Relaxed structures: ZnSe/Zn0.9375Mg0.0625S0.75Te0.25 on GaAs(001)

Each layer is strained to the substrate's lattice, and an alloy is one quasirandom cell.

A superlattice of the two layers (Mg2S18Se24Te6Zn46), relaxed in r2SCAN:
96
Lattice="7.9917 0 0 0 7.9917 0 0 0 33.3054" pbc="T T T"
Zn 0.065 0.003 0.633
Zn 0.023 4.012 0.599
Zn 3.972 3.857 0.731
Zn 3.922 0.143 0.783
Se 6.024 0.03 2.051
Se 1.963 3.984 2.11
Se 6.026 3.969 2.058
Se 1.953 0.021 2.174
Zn 5.991 5.998 3.446
Zn 6.032 1.995 3.505
Zn 1.995 5.976 3.518
Zn 1.966 2.025 3.56
Se 4.011 1.996 4.905
Se 4.012 5.987 4.897
Se 7.971 5.989 4.904
Se 7.979 1.999 4.969
Zn 4.005 3.992 6.323
Zn 7.981 4.014 6.342
Zn 4.001 7.984 6.32
Zn 7.985 7.969 6.34
Se 2.002 3.989 7.736
Se 5.989 3.99 7.747
Se 2.002 7.976 7.738
Se 5.989 7.977 7.747
Zn 1.998 1.986 9.152
Zn 5.996 1.988 9.151
Zn 2 5.98 9.159
Zn 5.995 5.979 9.158
Se 4.002 1.987 10.559
Se 7.988 1.986 10.565
Se 4.002 5.97 10.561
Se 7.989 5.975 10.568
Zn 4.005 3.979 11.98
Zn 7.986 3.978 11.989
Zn 4.021 7.971 11.953
Zn 7.97 7.976 11.974
Se 2.008 7.983 13.33
Se 2.005 3.988 13.379
Se 5.99 3.983 13.408
Se 5.987 7.972 13.408
Zn 2.023 1.963 14.752
Zn 5.972 1.986 14.823
Zn 2.004 6.015 14.756
Zn 5.991 5.972 14.837
Se 0.034 1.976 16.151
Se 3.963 1.972 16.227
Se 0.041 6.004 16.195
Se 3.957 5.999 16.213
Zn 0.149 3.965 17.545
Zn 0.026 0.024 17.608
Zn 3.831 3.997 17.609
Zn 3.971 7.968 17.669
S 1.966 0.03 18.947
S 6.027 7.985 18.871
S 1.96 3.965 19.024
Te 6.016 3.991 18.993
Zn 1.858 6.032 20.217
Zn 1.973 1.952 20.343
Zn 6.158 6.185 20.322
Mg 5.991 1.76 20.527
S 0.036 6.1 21.713
Te 3.979 6.088 21.708
S 0.088 1.926 21.767
S 3.889 1.895 21.755
Zn 0.018 4.025 22.87
Zn 3.979 3.847 22.98
Zn 0.037 0.018 23.178
Zn 3.964 0.131 23.322
S 1.968 0.038 24.545
S 6.019 0.034 24.53
Te 6.019 3.993 24.527
Te 1.972 4.009 24.554
Zn 1.982 1.852 25.988
Zn 6.011 1.86 26
Zn 2.003 6.192 25.957
Zn 5.991 6.163 25.98
S 0.022 1.921 27.247
S 0.029 6.087 27.239
S 3.967 6.096 27.249
S 3.974 1.929 27.256
Zn 0.137 3.99 28.373
Zn 3.854 4.022 28.421
Zn 0.022 0.021 28.602
Zn 3.976 0.007 28.641
S 1.97 3.977 29.833
Te 6.014 3.999 29.833
S 1.973 0.038 29.915
S 6.022 7.984 29.861
Zn 1.871 5.983 31.103
Zn 1.974 2.017 31.235
Zn 6.161 6.134 31.248
Mg 5.986 1.822 31.443
S 0.055 6.024 32.613
Te 3.971 6.019 32.619
S 0.099 1.993 32.663
S 3.876 1.983 32.659
